Tetragonal Mn4RhAu3 from first principles

Mn4RhAu3 was derived from TaRh (P4/mmm; itself a constructed crystal) by replacing 75% of the Rh by Au in an ordered pattern, then replacing Ta by Mn.

How was it computed?
Structure relaxed by PBEsol in our DFT code. Relaxed separately: the machine-learned potential SevenNet-0 and r2SCAN (our DFT code).

Computing times, on virtual CPUs of a shared AMD EPYC server
Method | k-points | One run
PBEsol (our DFT code) | 9×9×9 | 1.7 min on 1 CPU
r2SCAN (our DFT code) | 9×9×9 | 94 s on 1 CPU
SevenNet-0 | n/a | under 1 s on 1 CPU
PBEsol+DMFT (w2dynamics) | 8×8×8 | not given
One run is the wall time to compute the 8-atom cell from scratch, at fixed geometry with those k-points, plus any analysis of its bands, orbitals and charges, which differs between methods. DMFT's k-points and times are for primitive cells, which can have fewer atoms, and one run covers its bands and all the iterations of its loop.

The formation energy's elemental references include antiferromagnetic fcc Mn. The density of states is a broadened average over interpolated bands, and can be 20% or more from the value at the Fermi level itself. Bulk Mn4RhAu3 was computed with parallel spins. At its relaxed geometry under PBEsol, the lower of two antiparallel starts ends about 130 meV per magnetic atom lower, so the moment, gap and stability given are not the ground state's.

Where are the atoms?
Tetragonal, I4/mmm (No. 139), with a = 5.833 Å, c = 7.085 Å
Au 4c (0, 1/2, 0), 2b (0, 0, 1/2)
Rh 2a (0, 0, 0)
Mn 8f (1/4, 1/4, 1/4)

What does the calculation predict?
Property | Method and value
Formation energy (eV/atom) | PBEsol gives 0.080, SevenNet-0 gives −0.031, r2SCAN gives −0.324
Spin moment per atom (μB) | PBEsol gives 2.07, r2SCAN gives 2.27
Volume per atom (Å³) | PBEsol gives 15.06, SevenNet-0 gives 16.12, r2SCAN gives 15.94
Bulk modulus (GPa) | PBEsol gives 139, SevenNet-0 gives 124, r2SCAN gives 132
Density of states at E_F (states/eV per atom) | PBEsol gives 0.68, r2SCAN gives 0.39

It has no band gap in PBEsol, and the states at the Fermi level are mainly Mn d. OptPBE-vdW in the program VASP has no result, as it relaxes the crystal to another structure. The hybrid HSE06 in our DFT code has no result, as it relaxes the crystal to another structure. Dynamical mean-field theory (PBEsol+DMFT in w2dynamics; U = 6 eV and J = 0.76 eV on Mn d; U = 4.5 eV and J = 0.67 eV on Rh d) describes the paramagnet at 600 K. Such results depend on U and J. The paramagnet is a metal whose carriers scatter strongly off the large moments of Mn, so no mass enhancement is given. It has unscreened d moments of up to 3.8 μB.

What is known of its stability?
At 0 K, PBEsol finds it unstable in this magnetic order, though r2SCAN finds no imaginary vibration at the zone centre. In PBEsol it is unstable against its elements.